Relaxed structures: amorphous SiO2/HfO2 with an oxide layer of 50% Ce and 50% La

Each slab has the added oxide between SiO2 below and HfO2 above. Learned potentials melted, quenched and relaxed it. DFT then relaxed only its middle, for up to 12 steps.

A slab (Ce4Hf24La4O110Si24), relaxed in r2SCAN:
166
Lattice="10.5 0 0 0 10.5 0 0 0 29" pbc="T T F"
O 6.88 1.986 5.012
O 9.453 3.037 5.001
O 0.9 5.006 5.105
O 8.8 5.603 5.226
O 7.811 8.13 5.247
O 8.746 0.333 5.385
O 3.539 5.602 5.403
O 6.226 5.941 5.505
Si 8.409 1.913 5.588
Si 9.922 4.499 5.621
O 1.839 7.519 5.616
O 4.389 0.881 5.664
O 4.967 3.49 5.711
Si 7.684 6.596 5.848
Si 5.539 1.998 5.935
Si 2.026 5.938 5.869
O 10.185 8.838 5.934
O 2.057 10.131 5.916
Si 4.941 5.082 6.021
Si 8.664 9.329 5.995
Si 1.22 8.806 6.358
Si 3.386 0.126 6.706
O 8.416 2.32 7.159
O 10.035 4.465 7.25
O 3.985 9.291 7.391
O 5.978 1.661 7.48
O 1.813 5.718 7.47
O 7.998 6.759 7.463
O 8.048 9.364 7.515
O 4.933 5.23 7.625
O 3.024 1.074 7.949
O 1.68 3.224 8.047
O 1.264 8.725 7.98
Si 0.859 4.606 8.164
O 5.887 7.891 8.174
Si 7.259 2.281 8.274
Si 7.469 8.053 8.315
O 7.036 3.873 8.548
Si 4.512 8.521 8.693
O 0.675 0.776 8.818
Si 1.9 1.825 8.763
Si 5.596 4.467 8.875
Si 0.848 9.701 9.216
O 3.617 7.285 9.3
O 4.701 3.212 9.452
O 7.47 1.575 9.724
O 0.511 5.11 9.665
O 7.894 7.875 9.812
O 4.785 9.567 9.89
O 5.572 5.593 10.012
O 9.978 9.371 10.004
O 2.463 2.16 10.254
Si 4.115 6.203 10.382
O 2.003 9.573 10.383
O 3.103 4.907 10.535
Si 3.576 3.332 10.619
Si 0.455 5.802 11.16
O 9.449 6.374 11.338
O 1.394 7.185 11.323
Si 8.213 7.381 11.294
Si 7.64 1.588 11.376
Si 9.569 9.813 11.535
La 4.182 0.257 11.608
O 9.088 0.836 11.65
Si 1.655 8.713 11.772
O 4.302 6.742 11.879
O 6.967 6.686 11.96
O 6.544 0.581 12.118
O 3.971 2.91 12.098
O 7.528 2.998 12.098
O 8.451 8.791 12.091
O 0.906 4.818 12.323
O 0.386 9.505 12.424
Si 5.638 6.968 12.819
O 2.862 9.081 12.751
O 5.558 8.512 13.291
La 2.816 4.721 13.533
O 5.728 5.749 13.872
Hf 6.51 10.25 14.081
Ce 7.178 3.592 14.276
O 3.376 6.786 14.336
O 4.495 0.078 14.443
O 9.053 2.911 14.827
Hf 3.546 8.705 14.773
O 4.611 3.511 14.9
O 6.581 1.558 15.06
O 7.746 9.424 15.251
Ce 4.803 5.866 15.93
O 5.046 8.064 15.979
O 2.041 8.729 15.999
Ce 4.376 1.826 16.064
O 6.89 4.784 16.078
O 2.68 4.958 16.069
La 9.929 1.432 16.198
O 2.336 1.239 16.293
La 7.168 8.515 17.33
O 8.488 0.122 17.702
O 5.693 0.16 17.816
O 8.356 6.506 17.833
O 0.565 2.834 17.896
O 8.458 3.031 17.856
O 5.743 6.267 17.909
O 0.504 6.734 17.901
Hf 1.69 8.436 17.919
O 0.533 10.273 17.919
O 3.256 2.935 17.953
O 5.856 3.058 17.969
Ce 1.892 4.901 18.019
Hf 7.283 4.83 18.149
O 3.143 7.046 18.318
Hf 2.019 1.282 18.423
Hf 7.206 1.502 18.433
O 3.022 9.867 18.551
Hf 9.665 6.722 19.428
Hf 9.809 3.135 19.543
O 8.607 8.502 19.453
Hf 9.736 10.154 19.52
Hf 4.543 3.162 19.554
Hf 4.64 6.522 19.555
Hf 4.676 10.267 19.551
O 8.676 4.85 19.691
O 3.442 4.857 19.661
O 3.454 1.429 19.891
O 8.628 1.421 19.902
O 0.662 4.821 19.918
O 0.659 8.45 19.92
O 5.528 8.409 19.864
O 0.688 1.387 20.017
O 5.983 4.853 19.974
O 5.966 1.416 20.056
O 4.755 3.148 21.659
O 10.004 3.143 21.651
O 4.755 6.648 21.658
O 10.003 6.646 21.651
O 10.005 10.148 21.655
O 4.756 10.15 21.658
O 2.035 3.149 21.846
O 2.036 10.146 21.849
O 7.284 3.15 21.852
O 2.034 6.647 21.851
O 7.284 6.651 21.858
O 7.285 10.152 21.853
Hf 0.92 1.397 22.132
Hf 6.169 1.401 22.142
Hf 0.922 4.896 22.133
Hf 6.172 4.9 22.143
Hf 0.922 8.397 22.134
Hf 6.173 8.401 22.141
Hf 3.506 3.147 23.241
Hf 8.76 3.147 23.239
Hf 3.508 6.646 23.243
Hf 8.762 6.648 23.242
Hf 3.508 10.147 23.241
Hf 8.759 10.15 23.241
O 4.805 1.397 23.618
O 10.057 1.398 23.611
O 4.806 4.899 23.617
O 10.058 4.896 23.608
O 4.806 8.397 23.614
O 10.058 8.393 23.61
O 2.363 1.4 23.658
O 7.614 1.401 23.666
O 2.363 4.897 23.663
O 7.616 4.898 23.669
O 2.364 8.398 23.664
O 7.616 8.404 23.668

A slab (Ce4Hf24La4O110Si24), relaxed in r2SCAN:
166
Lattice="10.5 0 0 0 10.5 0 0 0 30" pbc="T T F"
O 8.882 0.385 5.248
O 0.942 1.291 5.342
O 3.593 0.827 5.476
O 0.524 9.231 5.471
O 6.196 0.616 5.561
O 0.556 6.672 5.703
Si 10.387 0.167 5.828
O 7.774 2.646 6.041
O 2.601 3.229 5.984
Si 7.65 1.052 6.094
Si 2.325 1.642 6.085
O 9.667 4.363 6.2
O 2.803 8.039 6.207
Si 1.197 8.036 6.324
O 5.389 7.23 6.39
Si 4.857 0.524 6.459
O 7.023 5.058 6.464
Si 8.195 3.984 6.82
O 4.294 5.002 6.795
Si 0.125 5.529 6.769
Si 5.708 5.776 7.052
Si 4.173 8.086 7.068
Si 2.924 4.26 7.199
O 4.696 9.592 7.16
O 10.269 0.291 7.439
O 1.544 5.079 7.429
O 7.701 0.554 7.646
O 2.305 1.253 7.688
O 4.858 1.587 7.717
O 9.619 6.216 7.863
O 0.794 8.129 7.921
O 8.791 8.791 8.343
Si 8.999 10.402 8.349
O 8.339 3.732 8.417
Si 3.509 1.893 8.594
O 3.242 3.494 8.604
O 5.988 5.991 8.64
O 3.883 7.493 8.562
Si 9.894 7.629 8.599
O 0.144 4.171 9.636
Si 9.066 4.241 9.806
O 8.919 0.358 9.904
O 3.352 1.535 10.112
Si 3.607 7.689 10.139
Si 5.609 5.724 10.227
O 8.35 5.68 10.196
O 10.201 7.273 10.156
O 4.102 6.219 10.6
O 2.106 7.7 10.645
La 1.975 3.321 10.699
O 4.288 9 10.827
O 5.556 4.237 10.902
O 0.281 9.59 11.026
O 8.246 8.544 11.08
O 8.735 3.335 11.157
O 6.422 6.799 11.18
Si 8.075 6.909 11.232
Si 0.679 8.032 11.228
Si 9.159 9.905 11.202
O 0.415 1.811 11.789
Si 9.881 3.001 12.254
Si 3.93 9.527 12.34
Si 4.973 3.909 12.434
O 3.333 4.095 12.535
O 0.462 4.234 12.491
O 2.549 10.302 12.602
O 5.231 2.338 12.721
O 9.121 10.457 12.703
O 8.405 6.553 12.777
O 0.401 7.721 12.765
O 5.213 10.287 13.008
O 3.877 8.101 13.179
Ce 0.648 0.341 13.499
O 5.656 4.828 13.534
O 9.317 2.5 13.674
Si 5.372 1.189 13.824
La 6.161 6.953 13.844
Hf 1.854 4.362 13.999
O 2.326 6.262 14.202
O 1.793 2.303 14.297
Ce 9.722 7.066 14.534
Si 3.062 7.632 14.54
O 6.743 1.336 14.7
O 0.062 4.928 15.037
O 1.994 8.723 15.023
O 4.332 1.246 15.12
O 7.671 8.161 15.106
O 9.855 9.395 15.39
O 7.861 5.572 15.452
Ce 8.699 3.091 15.633
O 4.303 7.426 15.577
O 2.748 4.155 15.966
Hf 2.618 2.012 16.125
O 1.388 0.515 16.28
Hf 6.064 1.406 16.615
O 10.476 2.884 16.647
O 0.257 7.076 16.58
Hf 0.919 9.124 16.718
Hf 8.114 9.313 16.661
O 6.851 3.369 16.777
O 6.066 9.863 17.037
O 8.098 0.928 17.066
Ce 0.685 4.929 17.15
Hf 7.318 5.563 17.287
O 4.453 2.376 17.393
O 5.356 5.664 17.746
O 8.945 4.582 17.845
O 7.794 7.531 17.831
La 4.7 8.063 17.754
Hf 3.887 4.281 17.888
O 2.161 2.961 18.047
O 2.572 9.148 17.973
O 9.759 9.249 18.083
O 2.558 5.916 18.163
La 9.226 0.934 19.346
O 0.113 5.866 19.478
Hf 9.174 7.806 19.631
O 0.999 0.626 19.79
Hf 2.098 2.37 19.949
O 0.242 3.15 19.933
O 3.532 4.17 19.911
Hf 9.172 4.35 19.869
Hf 2.312 9.641 19.913
O 3.557 0.805 20.008
Hf 1.991 6.446 20.019
O 3.589 7.831 19.999
O 7.889 2.778 20.115
O 7.949 6.086 20.072
O 0.859 8.157 20.123
O 8.048 9.405 20.152
O 5.423 6.066 21.333
O 5.468 9.561 21.297
O 5.435 2.566 21.353
O 8.963 7.722 21.75
O 8.864 0.846 21.789
O 2.903 6.043 21.826
Hf 4.527 0.817 21.876
O 2.94 2.585 21.869
Hf 4.501 4.301 21.852
O 8.866 4.404 21.851
Hf 4.543 7.83 21.91
O 3.006 9.538 21.893
Hf 7.398 2.571 22.148
Hf 7.397 6.074 22.147
Hf 7.398 9.572 22.151
O 6.507 0.821 22.773
O 0.483 2.562 22.804
O 6.509 4.322 22.765
O 0.482 6.067 22.806
O 6.507 7.821 22.774
O 0.481 9.565 22.815
Hf 9.919 0.82 23.52
Hf 9.921 4.32 23.507
Hf 9.919 7.82 23.516
O 3.56 0.818 23.693
Hf 2.233 2.567 23.74
O 3.562 4.322 23.692
Hf 2.234 6.068 23.742
O 3.564 7.82 23.704
Hf 2.234 9.565 23.746
O 8.705 2.569 23.867
O 8.703 6.064 23.863
O 8.703 9.566 23.873
O 1.194 0.82 24.589
O 1.194 4.315 24.58
O 1.193 7.814 24.587

A slab (Ce4Hf24La4O110Si24), relaxed in r2SCAN:
166
Lattice="10.5 0 0 0 10.5 0 0 0 30" pbc="T T F"
O 8.595 2.858 5.383
O 10.207 0.818 5.647
O 0.786 3.398 5.559
O 5.875 2.416 5.704
O 2.65 5.409 5.721
O 3.262 2.797 5.857
O 3.583 8.041 5.931
O 1.741 9.798 5.923
Si 10.053 2.413 5.985
O 4.184 0.282 6.143
Si 7.246 3.088 6.284
Si 2.167 3.931 6.262
O 9.866 8.601 6.341
Si 4.482 1.883 6.388
O 5.073 6.066 6.495
Si 3.532 6.531 6.535
O 7.477 7.368 6.532
Si 3.209 9.513 6.518
Si 0.245 10.005 6.457
O 7.181 4.684 6.566
Si 6.567 6.095 7.069
Si 8.673 8.107 7.365
O 10.048 2.59 7.595
O 7.49 2.323 7.693
O 2.063 4.099 7.896
O 4.572 2.184 7.977
O 0.291 10.341 8.047
O 2.935 6.519 8.055
O 3.147 9.309 8.121
O 8.343 9.506 8.16
Si 8.811 2.454 8.615
O 8.938 7.068 8.634
O 6.499 6.269 8.69
Si 2.335 5.307 8.967
Si 9.527 10.202 9.057
O 8.965 4.088 9.188
Si 4.473 1.677 9.531
O 0.79 5.628 9.473
Si 9.586 5.637 9.458
O 8.995 1.187 9.556
Si 3.777 9.143 9.57
O 4.806 7.902 9.699
O 4.542 0.05 9.823
Si 5.201 6.328 9.789
O 3.739 5.355 9.935
O 3.118 2.213 10.201
O 5.79 2.213 10.364
O 9.938 9.528 10.438
O 2.527 8.816 10.532
O 9.114 5.953 10.963
O 5.813 6.024 11.252
Si 6.085 1.824 11.916
O 6.932 0.425 12.007
Si 1.962 8.693 12.047
Si 10.146 9.523 12.068
La 2.426 1.909 12.249
O 0.461 8.064 12.263
O 1.357 10.215 12.32
Ce 7.798 6.614 12.437
O 8.528 8.863 12.586
O 9.551 0.435 12.799
O 4.674 1.67 12.758
O 6.85 2.932 12.815
O 2.368 4.281 12.785
O 3.1 7.942 12.871
Ce 4.117 6.093 12.989
Si 8.023 10.38 13.064
O 6.014 7.103 13.665
O 8.332 5.636 14.185
Si 1.836 4.186 14.329
O 4.996 4.914 14.416
O 7.537 0.104 14.582
O 0.291 3.895 14.599
Ce 5.66 2.853 14.682
O 2.694 2.819 14.802
O 2.377 5.582 14.955
Hf 6.558 6.228 15.531
O 6.981 4.051 15.784
Hf 9.243 4.59 15.813
O 2.247 8.086 15.758
O 7.581 8.176 15.783
O 5.359 9.704 15.787
Si 6.947 9.692 15.892
Si 1.782 6.619 16.119
O 0.145 6.291 16.157
O 10.036 9.333 16.229
O 2.479 0.595 16.31
Si 2.926 2.131 16.348
La 10.38 0.954 16.534
O 4.529 2.401 16.521
O 9.089 2.89 16.707
O 8.185 5.975 16.96
O 5.439 6.64 16.964
Hf 9.385 7.776 17.099
La 3.695 9.137 17.208
O 7.453 10.49 17.222
O 1.849 2.881 17.286
O 2.39 6.246 17.558
La 6.68 2.664 18.22
O 8.183 8.265 18.683
O 5.306 0.742 18.837
O 0.026 1.144 18.822
O 0.156 7.628 18.763
O 5.271 4.596 18.86
Ce 6.701 6.262 18.942
O 0.059 4.613 18.981
O 5.55 8.284 19.006
Hf 1.209 2.804 19.231
Hf 1.49 6.092 19.324
Hf 6.911 9.921 19.266
O 7.822 4.233 19.437
O 7.84 1.274 19.631
O 2.451 4.303 19.847
O 3.268 9.574 19.794
O 2.519 1.721 20.132
O 3.07 6.629 20.389
Hf 4.206 0.894 20.507
Hf 9.52 8.072 20.489
Hf 9.54 0.816 20.588
Hf 4.275 4.605 20.558
Hf 9.324 4.703 20.584
O 8.268 6.454 20.6
Hf 4.316 8.152 20.614
O 8.254 9.643 20.768
O 5.153 2.774 20.978
O 10.388 2.786 20.969
O 5.51 6.263 21.005
O 0.267 6.293 21.061
O 0.236 9.716 21.056
O 5.57 9.83 21.102
O 4.274 1.029 22.706
O 9.525 1.035 22.7
O 4.271 4.532 22.704
O 9.52 4.534 22.701
O 4.273 8.033 22.707
O 9.522 8.026 22.704
O 1.55 1.028 22.902
O 6.802 1.029 22.893
O 1.548 4.529 22.907
O 6.798 4.529 22.894
O 1.55 8.023 22.905
O 6.8 8.03 22.895
Hf 0.436 2.778 23.188
Hf 5.684 2.778 23.185
Hf 0.434 6.276 23.194
Hf 5.684 6.279 23.184
Hf 0.437 9.776 23.187
Hf 5.684 9.779 23.188
Hf 3.021 1.026 24.291
Hf 8.271 1.029 24.283
Hf 3.022 4.527 24.293
Hf 8.268 4.528 24.285
Hf 3.022 8.025 24.294
Hf 8.269 8.028 24.286
O 1.873 2.777 24.718
O 4.315 2.778 24.658
O 7.121 2.779 24.711
O 9.562 2.781 24.656
O 1.875 6.276 24.724
O 4.318 6.279 24.66
O 7.122 6.279 24.709
O 9.563 6.278 24.665
O 1.873 9.775 24.717
O 4.315 9.781 24.663
O 7.123 9.779 24.712
O 9.563 9.782 24.654

A slab (Ce4Hf24La4O110Si24), relaxed in r2SCAN:
166
Lattice="10.5 0 0 0 10.5 0 0 0 30" pbc="T T F"
O 2.804 2.815 5.515
O 8.186 3.61 5.496
O 4.209 0.537 5.726
O 5.684 2.677 5.662
O 0.268 4.088 5.836
O 9.304 6.249 5.753
O 7.726 0.898 5.88
O 0.856 7.983 5.938
Si 4.201 2.12 6.088
Si 7.235 2.443 6.171
Si 9.264 4.665 6.169
O 3.549 8.567 6.246
O 8.827 8.846 6.179
O 6.186 9.282 6.159
Si 1.425 3.113 6.407
Si 9.853 7.605 6.489
Si 4.667 9.713 6.547
Si 7.643 9.903 6.572
O 0.707 1.694 6.8
Si 2.077 8.446 6.921
O 1.689 9.894 7.526
O 4.124 2.274 7.694
O 8.797 4.752 7.724
O 7.365 2.613 7.793
O 1.978 3.761 7.792
Si 0.971 0.713 8.083
O 10.065 7.369 8.115
O 4.688 10.034 8.135
O 2.145 7.383 8.154
O 7.71 10.076 8.182
O 5.262 7.326 8.61
Si 2.926 2.761 8.661
Si 7.881 3.848 8.711
O 10.11 0.345 8.846
O 6.455 4.712 8.85
O 1.993 1.491 9.091
Si 0.854 7.152 9.118
Si 4.917 8.788 9.247
Si 5.788 6.032 9.543
Si 7.429 10.195 9.733
O 3.619 3.199 10.038
O 0.961 5.843 9.99
O 8.628 3.508 10.075
O 0.625 8.515 10.053
O 6.253 9.154 10.121
O 4.356 5.659 10.275
Si 10.305 9.907 10.256
O 3.795 8.771 10.42
O 6.91 1.04 10.494
O 6.907 6.529 10.539
O 8.707 9.567 10.527
Si 3.783 4.41 11.105
O 0.31 0.306 11.47
Si 1.007 5.495 11.591
Si 8.867 3.761 11.676
O 2.273 4.468 11.737
O 4.6 0.366 11.843
O 10.051 4.854 11.891
Si 6.172 0.798 11.966
Si 3.953 9.303 11.967
La 7.492 7.81 12.191
O 4.801 4.081 12.297
O 7.496 4.386 12.303
O 9.339 2.431 12.411
O 1.247 6.726 12.544
O 2.582 9.548 12.719
O 6.331 2.119 12.841
O 7.022 10.182 12.776
La 2.083 1.271 12.871
O 5.005 8.437 12.862
Si 6.193 3.729 13.064
O 9.481 8.712 13.052
Ce 9.126 0.471 13.324
Ce 0.573 7.896 14.228
O 0.5 0.393 14.343
O 7.1 7.45 14.502
O 2.855 2.615 14.614
O 6.239 4.065 14.6
Hf 5.322 8.385 14.896
O 4.33 6.785 15.171
O 8.839 1.475 15.297
O 2 8.738 15.406
O 9.83 6.445 15.601
O 1.924 5.87 15.842
O 9.505 9.129 15.817
O 4.396 9.941 15.894
Hf 8.173 7.5 16.179
La 7.447 3.211 16.324
Hf 10.233 0.366 16.371
Si 3.383 6.333 16.406
Ce 3.236 2.892 16.538
O 6.665 8.982 16.507
O 1.808 0.936 16.704
O 5.534 1.82 16.694
Hf 2.623 9.579 17.001
O 7.363 5.989 17.125
Hf 0.374 5.427 17.153
O 3.983 5.09 17.267
Hf 5.761 0.043 17.397
O 3.429 7.634 17.441
O 9.296 4.156 17.515
O 8.726 0.748 17.799
O 1.425 3.624 17.833
O 0.634 9.596 17.986
O 9.65 6.626 18.449
O 4.103 10.131 18.448
O 1.548 6.243 18.583
O 3.753 2.734 18.84
O 6.762 3.757 18.832
Hf 8.117 5.235 18.858
Si 8.119 0.487 19.273
O 6.642 1.165 19.281
O 7.587 9.402 19.352
La 3.774 6.308 19.502
O 6.848 6.615 19.759
Hf 5.392 2.835 19.942
Ce 1.813 3.034 19.923
Hf 0.351 9.739 19.9
O 1.746 0.679 20.157
Hf 0.33 6.438 20.161
O 1.939 8.485 20.21
O 9.349 0.722 20.341
Hf 3.437 9.97 20.322
O 9.532 4.962 20.541
O 1.758 4.909 20.633
O 4.644 4.519 20.732
Hf 7.032 8.157 20.743
O 9.695 8.167 20.737
O 4.883 8.377 20.687
O 4.452 1.14 20.812
O 3.002 2.93 22.363
O 8.253 2.938 22.366
O 3.007 6.436 22.362
O 8.255 6.435 22.367
O 3.005 9.941 22.366
O 8.256 9.935 22.366
O 0.28 2.936 22.562
O 5.531 2.933 22.56
O 0.283 6.434 22.556
O 5.533 6.436 22.563
O 0.282 9.935 22.564
O 5.535 9.936 22.557
Hf 4.416 1.184 22.85
Hf 9.668 1.185 22.85
Hf 4.42 4.684 22.846
Hf 4.421 8.186 22.848
Hf 9.667 4.685 22.85
Hf 9.669 8.184 22.85
Hf 1.754 2.933 23.949
Hf 7.001 2.934 23.95
Hf 1.755 6.433 23.945
Hf 7.004 9.935 23.95
Hf 7.005 6.434 23.953
Hf 1.755 9.934 23.951
O 3.047 1.186 24.326
O 8.296 1.187 24.321
O 3.049 4.684 24.316
O 8.298 4.686 24.325
O 3.049 8.186 24.317
O 8.299 8.184 24.323
O 0.606 1.185 24.377
O 5.855 1.184 24.376
O 0.608 4.687 24.375
O 5.856 4.684 24.375
O 0.608 8.182 24.376
O 5.857 8.188 24.378

A slab (Ce4Hf24La4O110Si24), relaxed in r2SCAN:
166
Lattice="10.5 0 0 0 10.5 0 0 0 29" pbc="T T F"
O 7.322 1.73 5.021
O 6.641 9.567 5.1
O 9.236 10.458 5.129
O 0.609 8.67 5.245
O 7.77 4.581 5.338
O 7.495 7.1 5.286
O 1.306 0.767 5.489
Si 7.697 0.242 5.573
O 10.034 6.24 5.552
O 2.22 6.694 5.746
O 4.83 7.526 5.688
Si 6.352 8.117 5.832
Si 0.179 10.134 5.784
Si 7.357 3.101 5.927
Si 8.454 5.959 5.928
O 3.028 2.708 5.959
O 4.219 4.967 6.048
Si 0.727 7.261 6.046
Si 3.73 6.478 6.312
O 5.844 3.1 6.544
Si 1.938 1.7 6.661
Si 4.263 3.494 6.715
O 8.655 2.882 6.856
O 7.672 0.173 7.207
O 6.643 8.289 7.415
O 0.143 10.117 7.414
O 0.671 2.4 7.462
O 8.443 6.073 7.562
O 0.541 7.594 7.646
O 2.887 0.908 7.747
O 3.634 6.554 7.91
Si 9.725 2.888 8.043
O 3.461 8.962 8.179
Si 7.491 9.409 8.216
O 3.903 3.24 8.307
Si 0.024 8.908 8.495
O 10.012 4.357 8.678
O 8.927 8.802 8.806
Si 2.62 10.168 8.807
Si 8.787 5.389 8.995
Si 4 7.69 9.053
O 9.068 1.831 9.172
O 7.493 4.534 9.353
O 1.197 9.524 9.445
O 6.963 10.278 9.476
O 6.519 2.267 9.838
Si 3.787 3.815 9.812
O 5.397 8.067 9.789
Si 7.749 1.214 9.945
O 3.414 0.058 10.142
O 2.574 4.805 10.186
O 5.155 4.529 10.286
O 9.069 6.289 10.323
O 3.043 7.341 10.307
Si 6.594 3.782 10.442
O 3.635 2.589 10.835
Si 2.667 6.07 11.201
Si 3.636 1.088 11.317
O 8.017 0.759 11.442
Ce 6.196 9.196 11.579
O 1.197 6.462 11.774
Si 8.68 6.731 11.856
O 4.992 0.644 12.045
O 7.046 3.771 11.971
O 7.187 7.292 12.04
O 9.635 8.026 12.188
O 1.547 9.087 12.308
O 2.464 1.045 12.424
O 3.619 5.852 12.478
Si 0.667 7.753 12.573
Si 1.319 0.059 13.031
O 9.089 5.673 13.039
O 10.372 0.638 13.112
O 4.748 8.56 13.09
La 8.256 1.551 13.601
La 5.465 4.359 13.68
O 6.84 10.002 13.923
O 0.895 7.421 14.174
Ce 3.413 7.354 14.172
La 4.531 0.466 14.448
O 5.87 2.282 14.481
Si 8.51 5.226 14.523
O 1.929 10.316 14.521
O 7.005 5.897 14.585
O 8.43 3.638 14.715
O 4.147 5.902 15.236
La 6.85 8.145 15.204
O 4.426 8.888 15.731
O 9.98 1.684 15.775
O 9.344 5.961 15.768
O 2.863 1.809 15.942
O 9.107 8.8 15.997
Hf 0.203 7.612 16.06
Hf 1.148 0.674 16.168
O 1.385 9.176 16.644
Ce 8.668 2.189 17.41
O 1.906 6.782 17.393
O 7.447 0.221 17.556
O 4.808 0.473 17.645
O 7.401 4.047 17.583
O 7.371 7.422 17.638
Hf 3.66 2.189 17.741
O 4.752 3.94 17.697
Ce 3.464 9.066 17.711
O 10.067 0.217 17.825
O 9.958 4.03 17.801
O 4.594 7.172 17.94
Hf 8.608 5.622 18.009
O 9.924 7.349 17.967
Hf 8.658 9.146 18.063
O 2.134 0.825 18.157
O 2.268 3.628 18.202
Hf 3.406 5.486 18.176
Hf 6.109 0.38 19.244
O 7.24 2.128 19.332
Hf 6.119 3.867 19.261
Hf 6.066 7.385 19.322
Hf 0.742 0.169 19.429
Hf 0.686 3.957 19.364
Hf 0.879 7.276 19.375
O 1.968 8.954 19.421
O 7.226 5.647 19.528
O 7.235 9.121 19.55
O 4.667 2.119 19.718
O 2.024 5.643 19.691
O 4.746 9.147 19.712
O 10.365 2.093 19.751
O 4.692 5.507 19.805
O 9.926 5.609 19.79
O 9.931 9.082 19.819
O 0.631 0.346 21.464
O 5.88 0.346 21.454
O 0.63 3.844 21.461
O 5.878 3.849 21.454
O 0.632 7.349 21.46
O 5.88 7.345 21.452
O 3.353 0.349 21.647
O 3.349 3.846 21.646
O 8.602 7.35 21.648
O 8.605 0.346 21.654
O 8.604 3.848 21.654
O 3.353 7.347 21.654
Hf 4.469 2.099 21.933
Hf 9.721 2.098 21.946
Hf 4.466 5.596 21.935
Hf 9.717 5.6 21.939
Hf 4.469 9.099 21.933
Hf 9.721 9.097 21.945
Hf 1.887 0.346 23.045
Hf 7.133 0.345 23.04
Hf 1.883 3.845 23.044
Hf 7.13 3.846 23.04
Hf 1.883 7.346 23.044
Hf 7.13 7.346 23.039
O 0.588 2.098 23.421
O 5.837 2.099 23.407
O 0.585 5.601 23.412
O 5.832 5.597 23.411
O 0.591 9.096 23.419
O 5.837 9.098 23.408
O 3.032 2.097 23.463
O 8.277 2.097 23.466
O 3.027 5.593 23.464
O 8.275 5.599 23.463
O 3.033 9.1 23.463
O 8.279 9.095 23.467
